Relaxed structures from a DFT study of these cases:
- an O vacancy near the interface of amorphous Al2O3 on amorphous In3GaZn2O8
- an O vacancy with added F near the interface of amorphous Al2O3 on amorphous In3GaZn2O8

They can include metastable forms and reference structures, such as a clean host or a free molecule. Learned potentials proposed many of the starting structures, and made any amorphous part.

A periodic cell (Al52FGa10In30O157Zn20, charge +1), relaxed in HSE06:
270
Lattice="11 0 0 0 11 0 0 0 26.1985" pbc="T T T"
O 7.702 9.626 0.207
O 0.33 10.051 0.202
In 8.343 3.482 0.27
Zn 3.591 0.272 0.726
In 2.597 3.694 0.679
F 5.646 7.677 0.822
O 5.926 3.017 1.147
O 9.344 5.012 1.123
In 3.391 7.435 1.124
O 1.282 7.705 1.144
In 9.46 9.028 1.083
Zn 7.548 0.412 1.172
Ga 5.757 4.901 1.188
O 3.926 5.249 1.364
In 0.13 5.968 1.421
Zn 10.984 2.316 1.625
O 9.05 2.081 1.651
O 3.259 9.649 1.765
O 3.275 1.977 1.901
Zn 1.324 9.757 1.964
O 1.046 3.847 2.28
O 6.014 0.049 2.419
O 9.468 7.425 2.389
O 0.84 0.737 2.627
O 8.88 10.464 2.574
O 6.535 5.676 2.694
Zn 8.478 5.671 2.725
In 5.297 1.945 2.826
O 3.902 7.227 3.129
Zn 4.127 5.175 3.449
Ga 2.334 1.522 3.477
Zn 8.848 2.668 3.509
Ga 10.305 0.009 3.611
O 0.588 6.434 3.587
O 0.238 9.376 3.637
In 4.279 9.414 3.574
O 7.154 1.92 3.968
O 9.433 4.43 4.033
O 4.785 3.499 4.088
Ga 10.214 7.664 4.103
O 3.663 0.403 4.218
O 6.125 8.884 4.242
In 7.25 10.649 4.225
In 0.65 4.366 4.306
Zn 2.312 7.067 4.319
O 10.019 1.48 4.612
In 6.457 6.873 4.62
O 2.672 5.228 4.833
O 1.783 2.535 4.907
O 8.557 7.116 4.987
O 2.942 8.697 5.193
Zn 1.169 9.434 5.404
In 6.301 2.909 5.589
O 8.894 10.162 5.555
O 6.873 4.998 5.678
O 10.854 8.031 5.876
Zn 4.358 0.513 6.049
O 6.382 0.471 6.028
In 8.986 4.915 6.08
O 5.108 6.876 6.234
In 3.064 3.9 6.293
O 0.147 4.827 6.276
In 9.143 1.051 6.5
Zn 1.158 1.565 6.553
O 4.513 2.413 6.58
O 8.089 2.941 6.757
In 8.921 8.376 6.842
O 1.134 10.631 6.863
Zn 0.386 6.536 7.085
In 3.895 8.241 7.105
Zn 5.844 5.453 7.317
O 10.584 2.083 7.467
O 9.36 6.363 7.632
O 4.322 10.266 7.572
O 2.124 2.777 7.787
O 1.799 7.743 7.845
O 7.181 8.699 7.914
In 6.456 10.726 8.021
O 4.149 4.693 8.086
Ga 0.935 9.446 8.228
O 8.378 0.535 8.415
In 4.016 2.497 8.701
O 10.186 9.073 8.745
O 5.958 1.693 8.936
In 7.764 2.767 8.861
O 6.806 4.815 8.915
In 0.347 2.982 9.134
O 4.392 7.991 9.186
Zn 8.63 5.571 9.257
O 9.414 3.817 9.73
Zn 2.244 7.497 9.811
In 6.557 8.096 9.82
O 1.839 9.607 9.83
In 3.982 10.048 9.851
O 3.318 0.997 9.954
In 4.772 5.213 10.05
O 6.101 10.121 10.142
In 9.242 0.11 10.243
O 10.911 1.248 10.293
Ga 10.123 8.05 10.332
O 1.768 3.787 10.4
O 8.48 7.183 10.396
O 0.493 6.907 10.622
Zn 1.573 0.422 10.654
O 4.571 3.257 10.706
Zn 5.921 1.654 10.939
O 7.946 1.692 10.905
O 3.178 6.33 11.049
O 5.976 6.508 11.127
O 9.816 9.51 11.509
Ga 2.941 2.858 11.583
In 9.158 3.001 11.924
In 1.369 5.354 11.86
O 3.722 9.531 12.009
Zn 7.82 6.444 12.166
O 2.094 1.374 12.287
In 4.465 7.478 12.297
O 10.807 4.009 12.447
O 7.92 4.583 12.643
O 5.345 1.215 12.701
O 6.202 8.534 12.75
O 2.884 4.181 12.849
Zn 5.504 10.326 12.828
O 10.014 1.412 13.29
Ga 9.903 8.984 13.307
O 8.678 7.606 13.512
Ga 0.835 1.469 13.585
O 0.607 8.406 13.742
In 2.454 9.45 13.654
O 0.847 5.701 14.005
O 3.392 7.536 14.012
Ga 5.903 2.046 14.213
Al 10.934 4.241 14.173
O 5.666 3.888 14.274
Al 7.498 4.234 14.319
O 7.712 2.432 14.446
Zn 3.836 4.488 14.394
O 1.357 10.982 14.543
In 7.114 8.521 14.615
O 0.926 2.903 14.733
O 6.354 10.472 14.694
O 9.414 9.955 14.828
Al 0.727 7.113 14.956
O 9.434 4.502 15.08
In 9.145 1.1 15.209
O 7.269 5.715 15.39
O 3.053 9.397 15.725
O 5.255 1.591 15.938
O 4.041 5.79 15.922
O 10.188 7.278 15.871
Al 3.624 7.647 15.858
Al 8.96 5.989 15.982
O 5.61 7.699 15.968
O 1.906 6.894 16.216
Al 1.816 10.554 16.248
Al 6.152 0.085 16.307
O 3.007 3.549 16.274
Al 9.755 8.987 16.311
Al 5.754 5.879 16.421
Al 1.212 2.666 16.493
O 8.067 8.499 16.634
O 10.375 2.093 16.681
Al 2.369 5.212 16.703
O 7.832 0.437 16.794
O 2.043 1.169 16.872
Al 4.543 2.9 16.946
O 0.285 9.75 16.922
O 0.645 4.338 17.04
O 5.73 4.21 17.245
Al 9.773 3.615 17.391
O 5.496 9.876 17.413
Al 6.526 8.299 17.504
O 8.891 5.202 17.571
O 8.037 2.933 17.84
O 3.835 7.781 17.871
O 6.61 6.436 17.989
Al 7.256 4.5 18.139
O 2.582 10.3 18.218
Al 7.918 1.276 18.34
Al 4.069 9.436 18.333
O 4.195 2.071 18.442
O 2.534 5.33 18.454
Al 2.539 1.173 18.692
Al 0.826 9.653 18.656
O 1.422 2.601 18.809
Al 2.685 6.991 18.946
Al 1.095 4.399 19.085
O 6.463 0.677 19.166
O 10.201 3.531 19.187
O 1.313 8.038 19.158
O 10.138 9.125 19.247
O 6.792 8.58 19.26
O 9.325 0.931 19.362
Al 10.885 1.889 19.545
O 0.04 5.787 19.479
O 0.767 0.227 19.566
Al 7.201 6.852 19.709
O 7.478 4.805 19.901
Al 10.653 7.481 19.906
Al 5.059 1.624 19.95
Al 9.422 5.08 19.954
O 8.915 6.854 20.04
O 4.509 9.432 20.137
Al 9.483 10.394 20.237
Al 6.363 10.066 20.265
O 3.337 0.954 20.391
O 3.411 6.826 20.545
O 1.855 4.338 20.907
O 5.921 6.466 20.913
O 5.857 2.943 20.97
O 7.965 10.251 21.036
O 0.449 1.928 21.28
Al 4.795 7.841 21.271
O 5.565 0.459 21.38
Al 6.115 4.731 21.378
Al 3.783 10.572 21.449
Al 0.949 0.208 21.454
O 9.801 4.66 21.636
O 0.138 7.481 21.62
O 2.096 9.848 21.56
Al 2.923 5.547 21.656
O 10.405 10.419 21.72
O 6.123 8.87 21.958
Al 1.372 3.128 22.093
Al 6.463 1.799 22.26
O 4.349 4.678 22.305
Al 1.695 8.169 22.386
Al 0.073 5.793 22.505
O 3.623 8.196 22.627
Al 7.55 9.589 22.604
O 8.121 2.323 22.723
O 1.842 6.328 22.805
O 7.13 4.908 22.934
O 2.753 2.446 23.04
Al 8.799 4.154 23.013
O 0.632 4.081 23.332
O 3.955 10.92 23.257
O 0.997 0.43 23.421
O 8.952 8.903 23.434
Al 10.439 9.987 23.401
O 7.046 0.071 23.565
Al 4.127 3.438 23.559
O 5.555 2.386 23.691
O 9.758 5.943 23.72
Al 2.634 0.865 23.876
O 0.741 8.82 23.863
Al 8.382 1.308 24.186
Al 4.128 7.904 24.26
Al 5.39 10.809 24.297
Al 6.538 5.795 24.389
Al 9.212 7.412 24.403
O 9.796 0.293 24.526
O 4.968 6.433 24.461
O 9.363 3.479 24.607
O 5.387 9.116 24.773
O 7.529 7.193 24.931
Al 0.098 3.824 24.964
Al 0.486 0.589 25.32
O 4.032 3.377 25.34
O 2.81 8.083 25.404
O 2.293 0.614 25.545
O 7.433 1.769 25.617
Al 5.629 2.402 25.608
Al 0.986 8.412 25.621
O 5.075 0.71 25.757
O 6.694 4.711 25.771
O 10.252 7.744 25.772
Al 6.618 8.435 25.809
O 0.37 2.289 25.872
O 1.066 4.891 25.996
